Relaxed structures: F-43m LiAlSi(100) on Fd-3m Si(100)

4 cells of LiAlSi(100) on 5 of Si(100), with [01-1] along [01-3]; the film is strained by +2.8% and +2.8% in the plane and −1.2% along its normal. The learned potential PET-MAD placed the film on the substrate, for up to three pairs of terminations. DFT then relaxed up to 6 Å on each side of the interface, with the rest of the substrate held and the rest of the film rigid, and the same atoms of each slab alone.

The interface (32 Al, 10 H, 32 Li and 117 Si atoms), relaxed in r2SCAN+rVV10:
191
Lattice="3.8403 7.6806 0 -7.6806 3.8403 0 0 0 60.48" pbc="T T F"
H -1.918 1.659 6.597
H -5.758 5.5 6.597
H -1.918 5.5 6.597
H 1.923 5.5 6.597
H -1.918 9.34 6.597
H -5.766 3.691 7.746
H -1.926 3.691 7.746
H -5.766 7.531 7.746
H -1.926 7.531 7.746
H 1.915 7.531 7.746
Si -1.92 2.223 7.97
Si -5.761 6.063 7.97
Si -1.92 6.063 7.97
Si 1.92 6.063 7.97
Si -1.92 9.904 7.97
Si -0.001 1.895 9.261
Si -3.842 5.736 9.261
Si -0.001 5.736 9.261
Si -3.842 9.576 9.261
Si -0.001 9.576 9.261
Si -3.84 3.818 10.618
Si 0 3.818 10.618
Si -3.84 7.658 10.618
Si 0 7.658 10.618
Si -3.84 11.498 10.618
Si -5.761 3.842 11.974
Si -1.921 3.842 11.974
Si 1.92 3.842 11.974
Si -1.921 7.683 11.974
Si 1.92 7.683 11.974
Si -1.92 1.92 13.328
Si -5.76 5.76 13.328
Si -1.92 5.76 13.328
Si 1.92 5.76 13.328
Si -1.92 9.601 13.328
Si -3.84 1.92 14.686
Si 0 1.92 14.686
Si -3.84 5.76 14.686
Si 0 5.76 14.686
Si -3.84 9.601 14.686
Si 0 0 16.044
Si -3.84 3.84 16.044
Si 0 3.84 16.044
Si -3.84 7.681 16.044
Si 0 7.681 16.044
Si -5.76 3.84 17.402
Si -1.92 3.84 17.402
Si 1.92 3.84 17.402
Si -1.92 7.681 17.402
Si 1.92 7.681 17.402
Si -1.92 1.92 18.759
Si -5.76 5.76 18.759
Si -1.92 5.76 18.759
Si 1.92 5.76 18.759
Si -1.92 9.601 18.759
Si -3.84 1.92 20.117
Si 0 1.92 20.117
Si -3.84 5.76 20.117
Si 0 5.76 20.117
Si -3.84 9.601 20.117
Si 0 0 21.475
Si -3.84 3.84 21.475
Si 0 3.84 21.475
Si -3.84 7.681 21.475
Si 0 7.681 21.475
Si -5.76 3.84 22.833
Si -1.92 3.84 22.833
Si 1.92 3.84 22.833
Si -1.92 7.681 22.833
Si 1.92 7.681 22.833
Si -1.92 1.92 24.19
Si -5.76 5.76 24.19
Si -1.92 5.76 24.19
Si 1.92 5.76 24.19
Si -1.92 9.601 24.19
Si -0.006 1.867 25.484
Si 0.006 5.827 25.532
Si -3.853 2.01 25.569
Si -3.843 5.718 25.585
Si -3.83 9.535 25.572
Si -0.016 3.819 26.721
Si -0.011 7.789 26.891
Si -3.819 11.489 26.864
Si -3.819 7.597 26.97
Si -3.83 3.868 27.079
Si 1.805 3.767 28.153
Si 1.939 7.764 28.196
Si -1.742 3.864 28.276
Si -1.874 7.648 28.335
Si -5.855 3.872 28.389
Si 1.386 5.772 29.277
Si -1.231 1.934 29.551
Si -1.074 5.719 29.648
Si -6.406 5.853 29.695
Si -2.265 9.572 29.67
Si -4.442 9.308 30.69
Li -2.626 7.256 31.006
Li -4.637 4.207 31.534
Si -2.429 2.356 31.552
Al -0.813 9.05 31.62
Li 0.695 6.705 31.763
Al -5.268 7.294 31.882
Li 0.038 2.276 31.988
Al -1.68 4.811 31.987
Al -3.803 10.835 32.414
Si 0.463 4.47 33.335
Si -3.47 6.236 33.31
Si -1.56 0.901 33.365
Si -1.754 10.283 33.563
Al -4.487 4.477 34.846
Li -1.522 5.46 34.827
Al 1.306 6.45 34.792
Li -5.343 7.317 34.833
Al -2.582 8.272 34.804
Li 0.264 9.328 34.811
Al -0.567 2.658 34.894
Li -3.574 11.34 34.993
Si -2.539 3.553 36.315
Si -6.379 5.473 36.315
Si -0.618 7.393 36.315
Si -4.459 9.314 36.315
Li -0.618 2.593 37.773
Li -4.459 4.513 37.773
Al -1.578 5.473 37.773
Li 1.302 6.433 37.773
Al -5.419 7.393 37.773
Li -2.539 8.354 37.773
Al 0.342 9.314 37.773
Al -3.499 11.234 37.773
Si 0.342 4.513 39.232
Si -3.499 6.433 39.232
Si 2.262 8.354 39.232
Si -1.578 10.274 39.232
Al -0.618 2.593 40.691
Al -4.459 4.513 40.691
Li -1.578 5.473 40.691
Al 1.302 6.433 40.691
Li -5.419 7.393 40.691
Al -2.539 8.354 40.691
Li 0.342 9.314 40.691
Li -3.499 11.234 40.691
Si -2.539 3.553 42.15
Si -6.379 5.473 42.15
Si -0.618 7.393 42.15
Si -4.459 9.314 42.15
Li -0.618 2.593 43.609
Li -4.459 4.513 43.609
Al -1.578 5.473 43.609
Li 1.302 6.433 43.609
Al -5.419 7.393 43.609
Li -2.539 8.354 43.609
Al 0.342 9.314 43.609
Al -3.499 11.234 43.609
Si 0.342 4.513 45.067
Si -3.499 6.433 45.067
Si 2.262 8.354 45.067
Si -1.578 10.274 45.067
Al -0.618 2.593 46.526
Al -4.459 4.513 46.526
Li -1.578 5.473 46.526
Al 1.302 6.433 46.526
Li -5.419 7.393 46.526
Al -2.539 8.354 46.526
Li 0.342 9.314 46.526
Li -3.499 11.234 46.526
Si -2.539 3.553 47.985
Si -6.379 5.473 47.985
Si -0.618 7.393 47.985
Si -4.459 9.314 47.985
Li -0.652 2.614 49.398
Li -4.424 4.498 49.396
Li 1.336 6.418 49.396
Li -2.572 8.374 49.398
Al -1.576 5.47 49.475
Al -5.418 7.391 49.478
Al 0.343 9.311 49.478
Al -3.496 11.231 49.475
Si 0.345 4.518 50.898
Si -3.495 6.435 50.899
Si 2.265 8.355 50.899
Si -1.575 10.278 50.898
Al -5.01 4.797 52.147
Al 0.75 6.717 52.147
Al -0.059 2.321 52.151
Al -1.979 8.082 52.151
Li -3.391 1.84 52.684
Li -1.668 5.285 52.68
Li -5.311 7.601 52.684
Li -3.588 11.046 52.68
Si -6.37 5.489 53.952
Si -0.61 7.409 53.952

The strained slab of F-43m LiAlSi(100) alone (32 Al, 32 Li and 32 Si atoms), relaxed in r2SCAN+rVV10:
96
Lattice="3.8403 7.6806 0 -7.6806 3.8403 0 0 0 38.4" pbc="T T F"
Si -2.585 3.56 7.383
Si -4.506 9.321 7.383
Li -0.491 2.512 8.525
Li -4.67 4.602 8.544
Li 1.09 6.522 8.544
Li -2.412 8.273 8.525
Al -3.244 2.222 9.208
Al -1.91 4.89 9.209
Al -5.164 7.982 9.208
Al -3.83 10.65 9.209
Si 0.303 4.514 10.414
Si -3.535 6.437 10.414
Si 2.225 8.357 10.414
Si -1.617 10.274 10.414
Al -0.666 2.601 11.875
Al -4.485 4.51 11.873
Li -1.6 5.508 11.943
Al 1.275 6.43 11.874
Li -5.472 7.364 11.943
Al -2.586 8.361 11.875
Li 0.288 9.284 11.943
Li -3.52 11.268 11.943
Si -2.575 3.555 13.366
Si -6.416 5.476 13.366
Si -0.655 7.396 13.366
Si -4.496 9.316 13.366
Li -0.655 2.595 14.824
Li -4.496 4.516 14.824
Al -1.615 5.476 14.824
Li 1.265 6.436 14.824
Al -5.456 7.396 14.824
Li -2.575 8.356 14.824
Al 0.305 9.316 14.824
Al -3.536 11.236 14.824
Si 0.305 4.516 16.283
Si -3.536 6.436 16.283
Si 2.225 8.356 16.283
Si -1.615 10.276 16.283
Al -0.655 2.595 17.742
Al -4.496 4.516 17.742
Li -1.615 5.476 17.742
Al 1.265 6.436 17.742
Li -5.456 7.396 17.742
Al -2.575 8.356 17.742
Li 0.305 9.316 17.742
Li -3.536 11.236 17.742
Si -2.575 3.555 19.201
Si -6.416 5.476 19.201
Si -0.655 7.396 19.201
Si -4.496 9.316 19.201
Li -0.655 2.595 20.66
Li -4.496 4.516 20.66
Al -1.615 5.476 20.66
Li 1.265 6.436 20.66
Al -5.456 7.396 20.66
Li -2.575 8.356 20.66
Al 0.305 9.316 20.66
Al -3.536 11.236 20.66
Si 0.305 4.516 22.118
Si -3.536 6.436 22.118
Si 2.225 8.356 22.118
Si -1.615 10.276 22.118
Al -0.655 2.595 23.577
Al -4.496 4.516 23.577
Li -1.615 5.476 23.577
Al 1.265 6.436 23.577
Li -5.456 7.396 23.577
Al -2.575 8.356 23.577
Li 0.305 9.316 23.577
Li -3.536 11.236 23.577
Si -2.575 3.555 25.036
Si -6.416 5.476 25.036
Si -0.655 7.396 25.036
Si -4.496 9.316 25.036
Li -0.689 2.616 26.449
Li -4.461 4.501 26.447
Li 1.299 6.421 26.447
Li -2.609 8.377 26.449
Al -1.613 5.473 26.526
Al -5.455 7.393 26.529
Al 0.306 9.313 26.529
Al -3.533 11.233 26.526
Si 0.308 4.52 27.949
Si -1.612 10.281 27.949
Si -3.532 6.438 27.95
Si 2.228 8.358 27.95
Al -0.096 2.324 29.202
Al -5.047 4.799 29.197
Al 0.713 6.719 29.197
Al -2.016 8.084 29.202
Li -3.428 1.843 29.735
Li -1.705 5.288 29.73
Li -5.348 7.603 29.735
Li -3.625 11.048 29.73
Si -6.407 5.491 31.003
Si -0.646 7.411 31.003

The interface (32 Al, 10 H, 32 Li and 117 Si atoms), relaxed in r2SCAN+rVV10:
191
Lattice="3.8403 7.6806 0 -7.6806 3.8403 0 0 0 60.48" pbc="T T F"
H -1.918 1.659 6.764
H -5.758 5.5 6.764
H -1.918 5.5 6.764
H 1.923 5.5 6.764
H -1.918 9.34 6.764
H -5.766 3.691 7.914
H -1.926 3.691 7.914
H -5.766 7.531 7.914
H -1.926 7.531 7.914
H 1.915 7.531 7.914
Si -1.92 2.223 8.138
Si -5.761 6.063 8.138
Si -1.92 6.063 8.138
Si 1.92 6.063 8.138
Si -1.92 9.904 8.138
Si -0.001 1.895 9.429
Si -3.842 5.736 9.429
Si -0.001 5.736 9.429
Si -3.842 9.576 9.429
Si -0.001 9.576 9.429
Si -3.84 3.818 10.786
Si 0 3.818 10.786
Si -3.84 7.658 10.786
Si 0 7.658 10.786
Si -3.84 11.498 10.786
Si -5.761 3.842 12.142
Si -1.921 3.842 12.142
Si 1.92 3.842 12.142
Si -1.921 7.683 12.142
Si 1.92 7.683 12.142
Si -1.92 1.92 13.496
Si -5.76 5.76 13.496
Si -1.92 5.76 13.496
Si 1.92 5.76 13.496
Si -1.92 9.601 13.496
Si -3.84 1.92 14.854
Si 0 1.92 14.854
Si -3.84 5.76 14.854
Si 0 5.76 14.854
Si -3.84 9.601 14.854
Si 0 0 16.212
Si -3.84 3.84 16.212
Si 0 3.84 16.212
Si -3.84 7.681 16.212
Si 0 7.681 16.212
Si -5.76 3.84 17.57
Si -1.92 3.84 17.57
Si 1.92 3.84 17.57
Si -1.92 7.681 17.57
Si 1.92 7.681 17.57
Si -1.92 1.92 18.927
Si -5.76 5.76 18.927
Si -1.92 5.76 18.927
Si 1.92 5.76 18.927
Si -1.92 9.601 18.927
Si -3.84 1.92 20.285
Si 0 1.92 20.285
Si -3.84 5.76 20.285
Si 0 5.76 20.285
Si -3.84 9.601 20.285
Si 0 0 21.643
Si -3.84 3.84 21.643
Si 0 3.84 21.643
Si -3.84 7.681 21.643
Si 0 7.681 21.643
Si -5.76 3.84 23.001
Si -1.92 3.84 23.001
Si 1.92 3.84 23.001
Si -1.92 7.681 23.001
Si 1.92 7.681 23.001
Si -1.92 1.92 24.358
Si -5.76 5.76 24.358
Si -1.92 5.76 24.358
Si 1.92 5.76 24.358
Si -1.92 9.601 24.358
Si -3.858 1.942 25.745
Si -0.004 1.881 25.729
Si -3.831 5.765 25.718
Si 0.001 5.854 25.675
Si -3.836 9.502 25.711
Si 0.089 3.922 26.927
Si 3.741 7.548 27.05
Si -3.895 3.881 27.103
Si -0.104 7.722 27.128
Si -3.823 7.612 27.159
Si -1.806 3.958 28.234
Si -5.896 3.788 28.437
Si 1.895 3.802 28.44
Si 1.819 7.588 28.447
Si -1.959 7.703 28.661
Si -1.341 1.964 29.294
Si -6.597 5.73 29.617
Si -1.404 5.641 29.846
Si -1.756 9.743 29.966
Li -4.026 5.128 30.175
Si 0.788 6.347 30.344
Al -5.278 8.432 30.749
Al -3.191 2.32 30.854
Li -0.873 0.486 31.211
Si -3.398 9.74 31.763
Si -2.042 4.338 31.864
Si -5.812 6.197 31.867
Si 0.364 7.916 32.114
Al 0.032 3.281 33.268
Li -6.554 4.112 33.3
Al -3.816 5.201 33.349
Li -4.534 7.993 33.323
Li -0.877 6.065 33.383
Al -1.706 8.839 33.385
Li -2.68 2.271 33.49
Al 2.173 7.025 33.516
Si -4.656 3.191 34.823
Si 1.148 5.083 34.813
Si -0.769 1.305 34.868
Si -2.757 7.032 34.888
Al -2.721 2.237 36.32
Li 0.159 3.198 36.32
Al -6.561 4.158 36.32
Li -3.681 5.118 36.32
Al -0.801 6.078 36.32
Li 2.079 7.038 36.32
Al -4.641 7.998 36.32
Li -1.761 8.958 36.32
Si -1.761 4.158 37.779
Si -5.601 6.078 37.779
Si 0.159 7.998 37.779
Si -3.681 9.918 37.779
Li -2.721 2.237 39.237
Al 0.159 3.198 39.237
Li -6.561 4.158 39.237
Al -3.681 5.118 39.237
Li -0.801 6.078 39.237
Al 2.079 7.038 39.237
Li -4.641 7.998 39.237
Al -1.761 8.958 39.237
Si -0.801 1.277 40.696
Si -4.641 3.197 40.696
Si 1.119 5.118 40.696
Si -2.721 7.038 40.696
Al -2.721 2.237 42.155
Li 0.159 3.198 42.155
Al -6.561 4.158 42.155
Li -3.681 5.118 42.155
Al -0.801 6.078 42.155
Li 2.079 7.038 42.155
Al -4.641 7.998 42.155
Li -1.761 8.958 42.155
Si -1.761 4.158 43.614
Si -5.601 6.078 43.614
Si 0.159 7.998 43.614
Si -3.681 9.918 43.614
Li -2.721 2.237 45.073
Al 0.159 3.198 45.073
Li -6.561 4.158 45.073
Al -3.681 5.118 45.073
Li -0.801 6.078 45.073
Al 2.079 7.038 45.073
Li -4.641 7.998 45.073
Al -1.761 8.958 45.073
Si -0.801 1.277 46.531
Si -4.641 3.197 46.531
Si 1.119 5.118 46.531
Si -2.721 7.038 46.531
Al -2.721 2.237 47.99
Li 0.159 3.198 47.99
Al -6.561 4.158 47.99
Li -3.681 5.118 47.99
Al -0.801 6.078 47.99
Li 2.079 7.038 47.99
Al -4.641 7.998 47.99
Li -1.761 8.958 47.99
Si -1.797 4.12 49.439
Si -5.571 6.121 49.437
Si 0.19 8.041 49.437
Si -3.717 9.88 49.439
Li -6.569 4.164 50.662
Li -0.809 6.085 50.662
Al 0.16 3.204 50.884
Al -1.76 8.965 50.884
Li -2.725 2.239 51.045
Al -3.683 5.125 50.99
Al 2.078 7.045 50.99
Li -4.646 8 51.045
Si -0.829 1.326 52.366
Si -4.624 3.163 52.362
Si 1.137 5.084 52.362
Si -2.749 7.087 52.366
Al -6.571 4.159 53.142
Al -0.811 6.079 53.142
Li 0.159 3.202 53.764
Li -1.761 8.962 53.764

The strained slab of F-43m LiAlSi(100) alone (32 Al, 32 Li and 32 Si atoms), relaxed in r2SCAN+rVV10:
96
Lattice="3.8403 7.6806 0 -7.6806 3.8403 0 0 0 35.84" pbc="T T F"
Li -5.363 3.538 6.44
Li 0.376 5.473 6.421
Al -2.32 2.019 6.592
Al -4.248 7.781 6.592
Si -1.74 4.17 7.337
Si -5.614 6.022 7.336
Si 0.146 7.946 7.337
Si -3.661 9.93 7.337
Al 0.136 3.178 8.811
Li -6.603 4.158 8.805
Al -3.696 5.116 8.811
Li -0.839 6.078 8.804
Al 2.063 7.036 8.811
Al -1.786 8.939 8.812
Li -2.764 2.241 9.068
Li -4.684 8 9.069
Si -0.762 1.236 10.328
Si -4.692 3.202 10.321
Si 1.069 5.122 10.322
Si -2.681 6.997 10.328
Al -2.729 2.22 11.795
Li 0.151 3.18 11.795
Al -6.569 4.14 11.795
Li -3.689 5.1 11.795
Al -0.809 6.06 11.795
Li 2.071 7.02 11.795
Al -4.649 7.98 11.795
Li -1.769 8.94 11.795
Si -1.769 4.14 13.254
Si -5.609 6.06 13.254
Si 0.151 7.98 13.254
Si -3.689 9.9 13.254
Li -2.729 2.22 14.713
Al 0.151 3.18 14.713
Li -6.569 4.14 14.713
Al -3.689 5.1 14.713
Li -0.809 6.06 14.713
Al 2.071 7.02 14.713
Li -4.649 7.98 14.713
Al -1.769 8.94 14.713
Si -0.809 1.259 16.172
Si -4.649 3.18 16.172
Si 1.111 5.1 16.172
Si -2.729 7.02 16.172
Al -2.729 2.22 17.63
Li 0.151 3.18 17.63
Al -6.569 4.14 17.63
Li -3.689 5.1 17.63
Al -0.809 6.06 17.63
Li 2.071 7.02 17.63
Al -4.649 7.98 17.63
Li -1.769 8.94 17.63
Si -1.769 4.14 19.089
Si -5.609 6.06 19.089
Si 0.151 7.98 19.089
Si -3.689 9.9 19.089
Li -2.729 2.22 20.548
Al 0.151 3.18 20.548
Li -6.569 4.14 20.548
Al -3.689 5.1 20.548
Li -0.809 6.06 20.548
Al 2.071 7.02 20.548
Li -4.649 7.98 20.548
Al -1.769 8.94 20.548
Si -0.809 1.259 22.007
Si -4.649 3.18 22.007
Si 1.111 5.1 22.007
Si -2.729 7.02 22.007
Al -2.729 2.22 23.465
Li 0.151 3.18 23.465
Al -6.569 4.14 23.465
Li -3.689 5.1 23.465
Al -0.809 6.06 23.465
Li 2.071 7.02 23.465
Al -4.649 7.98 23.465
Li -1.769 8.94 23.465
Si -1.805 4.102 24.914
Si -5.579 6.103 24.913
Si 0.182 8.023 24.913
Si -3.725 9.863 24.914
Li -6.577 4.146 26.137
Li -0.817 6.067 26.137
Al 0.152 3.187 26.36
Al -1.768 8.947 26.36
Li -2.733 2.221 26.52
Al -3.691 5.107 26.466
Al 2.07 7.027 26.466
Li -4.654 7.982 26.52
Si -0.837 1.308 27.842
Si -4.632 3.146 27.838
Si 1.129 5.066 27.838
Si -2.757 7.069 27.842
Al -6.579 4.141 28.618
Al -0.819 6.061 28.618
Li 0.151 3.184 29.239
Li -1.769 8.944 29.239
